Relaxed structures from a DFT study of these cases, among others:
- the (201) surface of IrSi (Pnma)
- the (102) surface of IrSi (Pnma)
- the (011) surface of IrSi (Pnma)
- the (100) surface of IrSi (Pnma)
- the (110) surface of IrSi (Pnma)
- the (101) surface of IrSi (Pnma)
- the (001) surface of IrSi (Pnma)
- the (111) surface of IrSi (Pnma)

They can include metastable forms and reference structures, such as a clean host or a free molecule. Learned potentials proposed many of the starting structures, and made any amorphous part.

A slab (22 Ir and 20 Si atoms), relaxed in rev-vdW-DF2 with the first 8 atoms held:
42
Lattice="3.2949 0 0 0 12.7574 0 0 0 28" pbc="T T F"
Ir 0.824 10.559 11.961
Si 0.824 0.18 12.563
Ir 0.824 7.862 12.835
Si 2.471 5.907 12.931
Si 0.824 3.738 13.217
Ir 2.471 1.783 13.313
Si 2.471 9.465 13.585
Ir 2.471 11.844 14.186
Ir 2.471 1.007 6.232
Ir 0.824 7.529 6.778
Si 0.824 9.852 7.106
Ir 0.824 4.75 7.425
Si 2.471 2.936 7.476
Si 0.824 0.652 7.787
Ir 2.471 11.445 7.831
Si 2.471 6.455 8.054
Ir 2.471 8.804 8.799
Ir 0.824 2.601 9.305
Si 0.824 4.997 9.809
Ir 0.824 12.673 10.111
Si 2.471 10.752 10.182
Ir 2.471 6.592 10.533
Si 0.824 8.587 10.502
Si 2.471 1.542 10.863
Ir 2.471 3.927 11.471
Ir 0.824 5.718 14.677
Si 0.824 8.103 15.285
Si 2.471 1.058 15.646
Ir 0.824 3.053 15.615
Ir 2.471 9.729 16.037
Si 0.824 11.65 15.966
Si 2.471 4.648 16.339
Ir 2.471 7.044 16.843
Ir 0.823 0.841 17.349
Si 0.824 3.19 18.094
Ir 0.823 10.957 18.317
Si 2.471 8.993 18.361
Ir 2.471 4.895 18.723
Si 0.824 6.709 18.672
Si 2.471 12.551 19.042
Ir 2.471 2.116 19.37
Ir 0.823 8.638 19.916

A slab (20 Ir and 20 Si atoms), relaxed in rev-vdW-DF2 with the first 8 atoms held:
40
Lattice="3.2949 0 0 0 12.7574 0 0 0 27" pbc="T T F"
Ir 0.824 10.559 11.458
Si 0.824 0.18 12.059
Ir 0.824 7.862 12.331
Si 2.471 5.907 12.427
Si 0.824 3.738 12.714
Ir 2.471 1.783 12.809
Si 2.471 9.465 13.081
Ir 2.471 11.844 13.683
Ir 0.823 7.532 6.283
Si 0.823 9.85 6.638
Ir 0.822 4.784 6.904
Si 2.47 3.03 6.955
Si 0.823 0.542 7.289
Ir 2.471 11.526 7.361
Si 2.47 6.457 7.569
Ir 2.471 8.825 8.277
Ir 0.822 2.548 8.668
Si 0.823 4.977 9.299
Ir 0.823 12.699 9.635
Si 2.471 10.76 9.69
Ir 2.471 6.598 10.035
Si 0.823 8.593 10.001
Si 2.471 1.544 10.363
Ir 2.471 3.91 10.942
Ir 0.824 5.735 14.199
Si 0.824 8.1 14.777
Si 2.471 1.052 15.139
Ir 0.824 3.047 15.105
Si 0.824 11.642 15.45
Ir 2.471 9.703 15.505
Si 2.471 4.668 15.841
Ir 2.471 7.096 16.473
Ir 0.823 0.819 16.862
Si 0.823 3.186 17.572
Ir 0.823 10.876 17.778
Si 2.471 9.103 17.852
Ir 2.471 4.86 18.237
Si 0.823 6.612 18.185
Si 2.471 12.551 18.501
Ir 2.471 2.112 18.857

A slab (22 Ir and 24 Si atoms), relaxed in rev-vdW-DF2 with the first 10 atoms held:
46
Lattice="6.4599 0 0 -1.6806 6.8764 0 0 0 27" pbc="T T F"
Si -0.334 2.734 11.5
Si 3.539 3.634 11.512
Ir 1.194 4.649 11.629
Si -0.531 6.33 11.848
Ir 3.583 5.747 12.688
Ir 4.401 1.789 12.907
Si 2.055 1.206 13.747
Ir 0.33 2.887 13.966
Si 4.445 3.902 14.082
Si 1.859 4.802 14.094
Si 5.281 4.46 6.162
Ir 3.715 6.176 6.242
Si 3.258 0.265 6.387
Si 0.3 1.302 6.536
Ir 4.535 2.257 6.638
Si 2.733 3.952 6.609
Ir 0.524 3.462 7.507
Ir -0.261 6.348 7.546
Si 3.697 5.745 8.578
Ir 3.656 0.538 8.892
Si 1.378 1.52 8.929
Si 5.193 2.43 8.971
Ir 2.913 3.438 9.01
Si 1.174 5.146 9.259
Ir 5.308 4.582 10.012
Ir 6.096 0.623 10.319
Si 3.725 0.025 11.212
Ir 2.011 1.726 11.399
Ir -0.487 5.81 14.196
Si 5.94 0.635 14.382
Ir 3.569 0.036 15.275
Ir 2.677 2.953 15.583
Si 0.352 2.389 16.336
Ir 5.073 4.097 16.583
Si 2.793 5.105 16.623
Ir 6.011 0.12 16.703
Si 0.148 6.015 16.666
Si 4.289 1.79 17.015
Ir 1.788 1.187 18.047
Ir 1.002 4.072 18.087
Si 5.253 3.582 18.984
Ir 3.452 5.278 18.957
Si 1.227 6.233 19.057
Si -0.049 0.393 19.207
Ir 4.273 1.358 19.352
Si 2.706 3.075 19.432

A slab (22 Ir and 22 Si atoms), relaxed in rev-vdW-DF2 with the first 10 atoms held:
44
Lattice="6.4599 0 0 -1.6806 6.8764 0 0 0 27" pbc="T T F"
Si -0.334 2.734 11.281
Si 3.539 3.634 11.293
Ir 1.194 4.649 11.409
Si -0.531 6.33 11.629
Ir 3.583 5.747 12.468
Ir 4.401 1.789 12.688
Si 2.055 1.206 13.527
Ir 0.33 2.887 13.747
Si 4.445 3.902 13.863
Si 1.859 4.802 13.875
Ir 3.64 6.116 5.982
Si 0.229 1.321 6.19
Si 3.21 0.094 6.299
Si 2.938 3.918 6.417
Ir 4.458 2.087 6.532
Ir 0.552 3.391 7.286
Ir -0.424 6.417 7.477
Si 3.684 5.772 8.302
Ir 3.619 0.563 8.737
Si 1.352 1.595 8.681
Si 5.204 2.495 8.738
Ir 2.885 3.503 8.832
Si 1.114 5.177 9.039
Ir 5.275 4.621 9.835
Ir 6.092 0.656 10.069
Si 3.714 0.019 11.014
Ir 2.002 1.732 11.177
Ir -0.478 5.804 13.978
Si 5.95 0.641 14.142
Ir 3.573 0.004 15.087
Ir 2.709 2.916 15.32
Si 0.41 2.36 16.117
Ir 5.099 4.033 16.324
Ir 6.046 0.097 16.418
Si 2.78 5.042 16.417
Si 0.173 5.941 16.474
Si 4.3 1.765 16.854
Ir 1.949 1.119 17.679
Ir 0.972 4.145 17.87
Ir 3.527 5.449 18.623
Si 5.047 3.618 18.739
Si -0.004 0.566 18.857
Si 1.297 6.215 18.966
Ir 4.344 1.419 19.174

A slab (18 Ir and 18 Si atoms), relaxed in rev-vdW-DF2 with the first 10 atoms held:
36
Lattice="6.4599 0 0 -1.6806 6.8764 0 0 0 26" pbc="T T F"
Si -0.334 2.734 10.816
Si 3.539 3.634 10.829
Ir 1.194 4.649 10.945
Si -0.531 6.33 11.164
Ir 3.583 5.747 12.004
Ir 4.401 1.789 12.223
Si 2.055 1.206 13.063
Ir 0.33 2.887 13.282
Si 4.445 3.902 13.399
Si 1.859 4.802 13.411
Si 2.084 1.354 6.164
Ir 0.662 3.154 6.994
Ir -0.477 6.287 7.253
Si 3.745 5.654 7.794
Ir 3.747 0.528 8.024
Si 5.25 2.433 8.199
Ir 3 3.393 8.421
Si 1.385 1.448 8.461
Si 1.182 5.069 8.461
Ir 5.305 4.551 9.443
Ir 6.021 0.594 9.709
Si 3.711 0.029 10.421
Ir 2 1.729 10.753
Ir -0.476 5.807 13.473
Si 5.954 0.631 13.807
Ir 3.643 0.066 14.52
Ir 2.679 2.985 14.784
Si 0.341 2.468 15.767
Ir 4.984 4.145 15.804
Si 0.138 6.088 15.766
Si 2.734 5.103 16.029
Ir 5.916 0.132 16.205
Si 4.239 1.884 16.435
Ir 2.001 1.25 16.974
Ir 0.861 4.383 17.234
Si -0.56 6.184 18.064

A slab (22 Ir and 20 Si atoms), relaxed in rev-vdW-DF2 with the first 8 atoms held:
42
Lattice="6.4599 0 0 -1.6806 6.8764 0 0 0 27" pbc="T T F"
Ir 6.081 0.621 11.384
Si 3.736 0.038 12.223
Ir 2.011 1.719 12.443
Si -0.334 2.734 12.559
Si 3.539 3.634 12.571
Ir 1.194 4.649 12.688
Si -0.531 6.33 12.907
Ir 3.583 5.747 13.747
Ir 2.068 2.359 6.267
Ir 1.078 5.085 6.589
Si 5.291 4.549 7.017
Si 3.041 0.43 7.198
Si 0.353 1.342 7.412
Ir 3.622 6.251 7.364
Ir 4.593 2.283 7.586
Si 2.812 3.996 7.759
Ir 0.409 3.467 8.752
Ir -0.38 6.392 8.75
Si 3.733 5.788 9.651
Ir 3.643 0.559 9.887
Si 1.325 1.591 9.979
Si 5.136 2.434 9.982
Ir 2.856 3.528 10.127
Si 1.132 5.214 10.33
Ir 5.294 4.576 11.12
Ir 4.37 1.792 14.01
Si 2.072 1.156 14.801
Ir 0.348 2.842 15.003
Si 4.528 3.934 15.15
Si 1.879 4.778 15.151
Ir -0.44 5.811 15.245
Si 5.931 0.581 15.479
Ir 2.796 2.901 16.378
Ir 1.903 6.853 16.38
Si 0.393 2.373 17.371
Ir 5.071 4.085 17.547
Si 2.851 5.026 17.718
Ir 6.044 0.117 17.765
Si 0.164 5.939 17.933
Si 4.373 1.818 18.113
Ir 2.126 1.284 18.542
Ir 1.135 4.01 18.864

A slab (20 Ir and 20 Si atoms), relaxed in rev-vdW-DF2 with the first 8 atoms held:
40
Lattice="6.4599 0 0 -1.6806 6.8764 0 0 0 26" pbc="T T F"
Ir 6.081 0.621 11.164
Si 3.736 0.038 12.004
Ir 2.011 1.719 12.223
Si -0.334 2.734 12.34
Si 3.539 3.634 12.352
Ir 1.194 4.649 12.468
Si -0.531 6.33 12.688
Ir 3.583 5.747 13.527
Ir 1.028 5.193 6.363
Si 5.265 4.513 6.778
Ir 3.656 6.257 7.086
Si 3.118 0.426 7.166
Si 0.224 1.347 7.369
Si 2.709 3.967 7.375
Ir 4.444 2.333 7.478
Ir 0.408 3.456 8.454
Ir -0.382 6.421 8.53
Si 3.715 5.756 9.378
Ir 3.66 0.536 9.687
Si 1.35 1.599 9.783
Si 5.167 2.436 9.817
Ir 2.903 3.486 9.807
Si 1.16 5.178 10.107
Ir 5.293 4.588 10.884
Ir 4.371 1.78 13.807
Si 2.044 1.191 14.584
Ir 0.301 2.883 14.885
Si 4.497 3.933 14.875
Si 1.854 4.77 14.908
Ir -0.456 5.833 15.004
Si 5.95 0.612 15.312
Ir 2.795 2.912 16.239
Ir 1.905 6.825 16.162
Ir 5.22 4.036 17.214
Si 0.495 2.402 17.317
Si 2.98 5.022 17.323
Si 0.086 5.944 17.525
Ir 6.008 0.113 17.605
Si 4.398 1.856 17.913
Ir 2.175 1.176 18.33

A slab (22 Ir and 22 Si atoms), relaxed in rev-vdW-DF2 with the first 8 atoms held:
44
Lattice="3.2949 0 0 0 13.7072 0 0 0 27" pbc="T T F"
Si 2.471 3.707 11.789
Ir 0.824 1.973 12.145
Si 0.824 6.874 12.375
Ir 0.824 9.342 12.374
Si 2.471 0.462 13.39
Ir 2.471 11.701 13.391
Ir 2.471 5.362 13.619
Si 0.824 3.629 13.975
Ir 2.472 1.945 6.162
Si 0.824 0.225 6.382
Si 2.472 5.875 6.826
Ir 0.824 4.226 7.062
Si 0.826 9.327 7.32
Ir 0.824 11.741 7.431
Ir 2.471 0.277 8.371
Si 2.471 2.726 8.366
Ir 2.473 7.694 8.354
Si 0.824 5.938 8.899
Si 2.471 11.682 9.196
Ir 0.824 9.908 9.639
Ir 0.824 3.658 9.838
Si 0.824 1.164 9.866
Ir 2.471 6.001 10.81
Si 2.471 8.446 10.825
Ir 2.471 13.323 11.086
Si 0.824 11.6 11.441
Si 2.471 9.443 14.324
Ir 0.823 7.72 14.679
Si 0.824 12.597 14.939
Ir 0.824 1.335 14.955
Ir 2.471 3.678 15.927
Si 2.471 6.172 15.898
Ir 2.471 11.136 16.126
Si 0.823 9.362 16.569
Si 2.471 1.399 16.866
Si 0.824 4.61 17.399
Ir 0.823 7.059 17.394
Ir 0.823 13.35 17.411
Ir 2.471 9.303 18.333
Si 2.47 11.718 18.445
Ir 2.471 3.111 18.703
Si 0.824 1.462 18.938
Si 2.469 7.112 19.382
Ir 0.821 5.392 19.602

A slab (20 Ir and 22 Si atoms), relaxed in rev-vdW-DF2 with the first 8 atoms held:
42
Lattice="3.2949 0 0 0 13.7072 0 0 0 27" pbc="T T F"
Si 2.471 3.707 11.433
Ir 0.824 1.973 11.789
Si 0.824 6.874 12.019
Ir 0.824 9.342 12.018
Si 2.471 0.462 13.034
Ir 2.471 11.701 13.035
Ir 2.471 5.362 13.263
Si 0.824 3.629 13.619
Si 0.824 13.694 6.116
Si 2.471 5.951 6.421
Ir 0.824 4.333 6.826
Si 0.824 9.21 6.996
Ir 0.824 11.59 7.088
Ir 2.471 0.323 7.847
Si 2.471 2.741 7.887
Ir 2.471 7.686 8.035
Si 0.824 5.916 8.59
Si 2.471 11.684 8.843
Ir 0.824 9.898 9.314
Si 0.824 1.178 9.469
Ir 0.824 3.61 9.513
Ir 2.471 5.996 10.46
Si 2.471 8.442 10.486
Ir 2.471 13.36 10.665
Si 0.824 11.616 11.084
Si 2.471 9.427 13.968
Ir 0.824 7.683 14.388
Ir 0.824 1.34 14.593
Si 0.824 12.601 14.567
Ir 2.471 3.726 15.54
Si 2.471 6.157 15.584
Ir 2.471 11.144 15.739
Si 0.824 9.359 16.209
Si 2.471 1.42 16.463
Ir 0.824 13.357 17.018
Si 0.824 4.595 17.165
Ir 0.824 7.013 17.206
Ir 2.471 9.453 17.964
Si 2.471 11.833 18.056
Ir 2.471 3.003 18.227
Si 0.824 1.386 18.632
Si 2.471 7.349 18.936

A slab (20 Ir and 20 Si atoms), relaxed in rev-vdW-DF2 with the first 8 atoms held:
40
Lattice="3.2949 0 0 0 13.7072 0 0 0 26" pbc="T T F"
Si 2.471 3.707 11.079
Ir 0.824 1.973 11.435
Si 0.824 6.874 11.665
Ir 0.824 9.342 11.664
Si 2.471 0.462 12.68
Ir 2.471 11.701 12.681
Ir 2.471 5.362 12.909
Si 0.824 3.629 13.265
Si 2.471 5.938 6.077
Ir 0.823 4.325 6.476
Si 0.824 9.352 6.68
Ir 0.825 11.767 6.895
Si 2.471 2.706 7.547
Ir 2.469 0.302 7.561
Ir 2.471 7.733 7.645
Si 0.824 5.94 8.216
Si 2.472 11.704 8.582
Ir 0.824 9.925 8.98
Si 0.823 1.17 9.067
Ir 0.823 3.624 9.165
Ir 2.471 6.015 10.093
Si 2.471 8.445 10.122
Ir 2.471 13.37 10.353
Si 0.824 11.639 10.765
Si 2.471 9.404 13.58
Ir 0.824 7.673 13.991
Si 0.823 12.598 14.222
Ir 0.824 1.32 14.252
Ir 2.471 3.712 15.18
Si 2.471 6.166 15.278
Ir 2.47 11.118 15.365
Si 0.822 9.339 15.763
Si 2.47 1.396 16.129
Ir 0.822 13.31 16.699
Si 0.823 4.629 16.797
Ir 0.824 7.033 16.784
Ir 2.469 9.275 17.45
Si 2.469 11.691 17.664
Ir 2.471 3.011 17.869
Si 0.823 1.398 18.267

A slab (24 Ir and 22 Si atoms), relaxed in rev-vdW-DF2 with the first 8 atoms held:
46
Lattice="3.2949 0 0 0 13.7072 0 0 0 28" pbc="T T F"
Ir 2.471 5.974 12.325
Si 2.471 8.441 12.324
Ir 2.471 13.342 12.553
Si 0.824 11.609 12.909
Si 2.471 3.707 13.263
Ir 0.824 1.973 13.619
Si 0.824 6.874 13.849
Ir 0.824 9.342 13.847
Ir 0.822 12.202 6.207
Si 0.826 3.647 6.366
Ir 0.826 6.09 6.578
Si 2.469 10.768 7.133
Ir 2.468 8.368 7.199
Ir 2.471 2.077 7.405
Si 0.824 0.241 7.761
Si 2.473 5.997 8.247
Ir 0.824 4.234 8.67
Si 0.822 9.192 8.722
Ir 0.822 11.644 8.871
Ir 2.471 0.292 9.721
Si 2.471 2.718 9.772
Ir 2.471 7.653 9.993
Si 0.824 5.923 10.425
Si 2.47 11.694 10.719
Ir 0.824 9.933 11.091
Si 0.823 1.141 11.306
Ir 0.824 3.602 11.352
Ir 2.471 11.713 14.821
Si 2.47 0.467 14.866
Ir 2.47 5.383 15.082
Si 0.821 3.621 15.453
Si 2.471 9.392 15.747
Ir 0.823 7.662 16.18
Si 0.824 12.597 16.4
Ir 0.821 1.315 16.451
Ir 2.468 3.671 17.301
Si 2.47 6.122 17.45
Ir 2.471 11.082 17.502
Si 0.824 9.318 17.926
Si 2.47 1.367 18.411
Ir 0.823 13.238 18.767
Si 0.822 4.547 19.039
Ir 0.822 6.946 18.974
Ir 2.472 9.226 19.595
Si 2.471 11.669 19.806
Ir 2.469 3.114 19.966

A slab (22 Ir and 22 Si atoms), relaxed in rev-vdW-DF2 with the first 8 atoms held:
44
Lattice="3.2949 0 0 0 13.7072 0 0 0 27" pbc="T T F"
Ir 2.471 5.974 12.097
Si 2.471 8.441 12.095
Ir 2.471 13.342 12.325
Si 0.824 11.609 12.681
Si 2.471 3.707 13.035
Ir 0.824 1.973 13.391
Si 0.824 6.874 13.62
Ir 0.824 9.342 13.619
Si 0.824 3.578 6.142
Ir 0.824 5.992 6.329
Ir 2.471 8.258 7.018
Si 2.472 10.61 7.092
Ir 2.471 2.022 7.211
Si 0.824 0.242 7.624
Si 2.472 5.958 8.014
Ir 0.824 4.2 8.444
Ir 0.825 11.663 8.411
Si 0.824 9.106 8.509
Ir 2.472 0.261 9.538
Si 2.472 2.704 9.564
Ir 2.472 7.627 9.794
Si 0.824 5.903 10.193
Si 2.471 11.69 10.457
Ir 0.824 9.971 10.798
Si 0.824 1.142 11.096
Ir 0.824 3.603 11.132
Si 2.471 0.466 14.62
Ir 2.471 11.712 14.584
Ir 2.471 5.345 14.918
Si 0.824 3.625 15.259
Si 2.471 9.413 15.523
Ir 0.824 7.689 15.921
Ir 0.823 1.348 16.178
Si 0.823 12.612 16.152
Si 2.471 6.21 17.207
Ir 2.471 3.654 17.305
Ir 2.471 11.116 17.272
Si 0.823 9.358 17.702
Si 2.471 1.368 18.091
Ir 0.823 13.295 18.505
Si 0.824 4.706 18.624
Ir 0.824 7.059 18.698
Ir 2.47 9.325 19.387
Si 2.471 11.739 19.574

A slab (24 Ir and 24 Si atoms), relaxed in rev-vdW-DF2 with the first 8 atoms held:
48
Lattice="3.2949 0 0 0 13.7072 0 0 0 28" pbc="T T F"
Si 2.471 11.686 12.019
Ir 0.824 9.953 12.375
Si 0.824 1.146 12.604
Ir 0.824 3.614 12.603
Ir 2.471 5.974 13.62
Si 2.471 8.441 13.619
Ir 2.471 13.342 13.849
Si 0.824 11.609 14.205
Ir 2.466 2.538 6.103
Si 2.466 4.906 6.083
Ir 2.47 9.948 6.404
Si 0.821 8.252 6.638
Si 2.466 0.221 6.944
Ir 0.818 12.214 7.241
Ir 0.819 5.942 7.393
Si 0.819 3.357 7.533
Ir 2.467 8.205 8.594
Si 2.468 10.714 8.589
Ir 2.467 1.868 8.825
Si 0.82 0.151 9.097
Si 2.469 5.959 9.468
Ir 0.821 4.254 9.787
Si 0.821 9.13 10.083
Ir 0.822 11.619 10.05
Ir 2.47 0.235 11.099
Si 2.47 2.715 11.098
Ir 2.47 7.612 11.333
Si 0.822 5.885 11.654
Si 2.472 3.703 14.57
Ir 0.825 1.976 14.891
Si 0.824 6.873 15.126
Ir 0.824 9.353 15.125
Si 2.472 0.457 16.14
Ir 2.472 11.676 16.174
Ir 2.472 5.334 16.436
Si 0.824 3.629 16.756
Si 2.472 9.436 17.127
Ir 0.825 7.72 17.398
Ir 0.825 1.383 17.63
Si 0.824 12.581 17.635
Si 2.473 6.231 18.691
Ir 2.473 3.645 18.831
Ir 2.472 11.081 18.983
Si 0.825 9.367 19.28
Si 2.473 1.336 19.586
Ir 0.826 13.347 19.819
Si 0.826 4.682 20.141
Ir 0.825 7.05 20.12
